Relaxed structures: Fm-3m PbS(111) on P21/c NdCuS2(001)

6 cells of PbS(111) on 2 of NdCuS2(001), with [1-21] along [010]; the film is strained by +3.0% and −1.5% in the plane and −0.8% along its normal. The learned potential PET-MAD placed the film on the substrate, for up to three pairs of terminations. DFT then relaxed up to 6 Å on each side of the interface, with the rest of the substrate held and the rest of the film rigid, and the same atoms of each slab alone.

The strained slab of Fm-3m PbS(111) alone (42 Pb and 42 S atoms), relaxed in r2SCAN+rVV10:
84
Lattice="0 7.1719 0 -12.9913 0 0 0 0 38.4" pbc="T T F"
Pb -11.243 5.696 7.612
Pb -6.912 5.697 7.611
Pb -2.581 5.695 7.611
S -9.078 4.509 8.882
S -4.748 4.509 8.882
S -0.417 4.508 8.882
S -11.245 0.702 9.055
S -6.915 0.701 9.054
S -2.585 0.7 9.054
Pb -9.079 6.877 10.649
Pb -4.75 6.877 10.649
Pb -0.419 6.875 10.648
Pb -11.242 3.242 10.725
Pb -6.913 3.242 10.726
Pb -2.583 3.241 10.725
S -9.079 2.125 12.345
S -4.748 2.125 12.345
S -0.418 2.125 12.343
S -11.244 5.57 12.428
S -6.914 5.57 12.429
S -2.583 5.569 12.428
Pb -11.244 0.917 14.092
Pb -6.914 0.917 14.092
Pb -2.583 0.917 14.092
Pb -9.079 4.503 14.092
Pb -4.748 4.503 14.092
Pb -0.418 4.503 14.092
S -11.244 3.308 15.794
S -6.914 3.308 15.794
S -2.583 3.308 15.794
S -9.079 6.894 15.794
S -4.748 6.894 15.794
S -0.418 6.894 15.794
Pb -9.079 2.113 17.497
Pb -4.748 2.113 17.497
Pb -0.418 2.113 17.497
Pb -11.244 5.699 17.497
Pb -6.914 5.699 17.497
Pb -2.583 5.699 17.497
S -11.244 0.917 19.199
S -6.914 0.917 19.199
S -2.583 0.917 19.199
S -9.079 4.503 19.199
S -4.748 4.503 19.199
S -0.418 4.503 19.199
Pb -11.244 3.308 20.901
Pb -6.914 3.308 20.901
Pb -2.583 3.308 20.901
Pb -9.079 6.894 20.901
Pb -4.748 6.894 20.901
Pb -0.418 6.894 20.901
S -9.079 2.113 22.603
S -4.748 2.113 22.603
S -0.418 2.113 22.603
S -11.244 5.699 22.603
S -6.914 5.699 22.603
S -2.583 5.699 22.603
Pb -11.244 0.917 24.305
Pb -6.914 0.917 24.305
Pb -2.583 0.917 24.305
Pb -9.079 4.503 24.305
Pb -4.748 4.503 24.305
Pb -0.418 4.503 24.305
S -11.244 3.439 25.977
S -6.914 3.439 25.977
S -2.583 3.439 25.977
S -9.077 6.871 26.058
S -4.746 6.871 26.058
S -0.416 6.871 26.058
Pb -9.082 2.149 27.746
Pb -4.752 2.149 27.746
Pb -0.421 2.149 27.746
Pb -11.24 5.772 27.707
Pb -6.909 5.772 27.707
Pb -2.579 5.772 27.707
S -11.248 1.161 29.36
S -6.918 1.161 29.36
S -2.587 1.161 29.36
S -9.076 4.463 29.535
S -4.746 4.463 29.535
S -0.415 4.463 29.535
Pb -11.239 3.3 30.841
Pb -6.909 3.3 30.841
Pb -2.578 3.3 30.841
